Relaxed crystal structures

WO2F2 (Pmc21), relaxed in HSE06+D3:
{"group": "Pmc2_1", "cell": {"a": 6.374, "b": 3.869, "c": 7.656}, "sites": [["W", "2a", 0, 0.0535, 0], ["O", "2a", 0, 0.0054, 0.2272], ["O", "2a", 0, 0.4984, 0.4806], ["F", "4c", 0.2821, 0.0204, 0.4645]]}

CsWOF5 (P1), relaxed in HSE06+D3:
{"group": "P1", "cell": {"a": 5.385, "b": 5.288, "c": 5.189, "alpha": 96.09, "beta": 95.26, "gamma": 97.07}, "sites": [["Cs", "1a", 0.5, 0.5, 0.5], ["W", "1a", 0.0077, -0.0043, 0.9916], ["O", "1a", 0.2702, 0.1744, 0.9175], ["F", "1a", 0.9028, 0.2621, 0.2044], ["F", "1a", 0.1614, 0.8888, 0.2928], ["F", "1a", 0.6993, 0.7863, 0.0702], ["F", "1a", 0.0588, 0.6888, 0.7993], ["F", "1a", 0.7954, 0.0651, 0.7082]]}

Cs2WO2F4 (Cm), relaxed in HSE06+D3:
{"group": "Cm", "cell": {"a": 10.754, "b": 6.263, "c": 5.003, "beta": 89.78}, "sites": [["Cs", "2a", 0.3333, 0, 0.7], ["Cs", "2a", 0.6578, 0, 0.3241], ["W", "2a", 0.9878, 0, 0.0353], ["O", "4b", 0.9223, 0.2149, 0.2025], ["F", "2a", 0.1438, 0, 0.2203], ["F", "2a", 0.8649, 0, 0.7581], ["F", "4b", 0.0797, 0.2083, 0.7929]]}

CsWOF5 (I4mm), relaxed in HSE06+D3:
{"group": "I4mm", "cell": {"a": 6.885, "c": 9.606}, "sites": [["Cs", "2a", 0, 0, 0.5], ["W", "2a", 0, 0, 0.004], ["O", "2a", 0, 0, 0.1809], ["F", "2a", 0, 0, 0.799], ["F", "8c", 0.1917, 0.1917, 0.985]]}

CsWOF5 (Imm2), relaxed in HSE06+D3:
{"group": "Imm2", "cell": {"a": 5.756, "b": 5.847, "c": 11.182}, "sites": [["Cs", "2b", 0, 0.5, 0.25], ["W", "2a", 0, 0, 0.0008], ["O", "2a", 0, 0, 0.1533], ["F", "2a", 0, 0, 0.8226], ["F", "8e", 0.2282, 0.2246, 0.9833]]}

Cs5(O2)F5 (C2/m), relaxed in HSE06+D3:
{"group": "C2/m", "cell": {"a": 13.383, "b": 5.847, "c": 8.782, "beta": 112.9}, "sites": [["Cs", "2c", 0, 0, 0.5], ["Cs", "4i", 0.6909, 0, 0.8225], ["Cs", "4i", 0.6502, 0, 0.3259], ["F", "2d", 0, 0.5, 0.5], ["F", "4i", 0.1924, 0, 0.8245], ["F", "4i", 0.1733, 0, 0.3616], ["O", "4g", 0, 0.1014, 0]]}

Cs5(O2)F5 (C2/m), relaxed in HSE06+D3:
{"group": "C2/m", "cell": {"a": 13.656, "b": 5.842, "c": 8.892, "beta": 115.5}, "sites": [["Cs", "2c", 0, 0, 0.5], ["Cs", "4i", 0.6979, 0, 0.8191], ["Cs", "4i", 0.6453, 0, 0.3256], ["F", "2d", 0, 0.5, 0.5], ["F", "4i", 0.206, 0, 0.8223], ["F", "4i", 0.1695, 0, 0.3628], ["O", "4i", 0.0309, 0, -0.031]]}

Cs5(O2)F5 (Cmmm), relaxed in HSE06+D3:
{"group": "Cmmm", "cell": {"a": 17.995, "b": 5.779, "c": 5.984}, "sites": [["Cs", "2c", 0.5, 0, 0.5], ["Cs", "4g", 0.3362, 0, 0], ["Cs", "4h", 0.163, 0, 0.5], ["F", "2d", 0, 0, 0.5], ["F", "4g", 0.1816, 0, 0], ["F", "4h", 0.3404, 0, 0.5], ["O", "4i", 0, 0.1025, 0]]}

CsWF6 (R-3), relaxed in HSE06+D3:
{"group": "R-3", "cell": {"a": 7.9, "c": 8.002}, "sites": [["Cs", "3b", 0, 0, 0.5], ["W", "3a", 0, 0, 0], ["F", "18f", 0.1651, 0.2205, 0.1317]]}
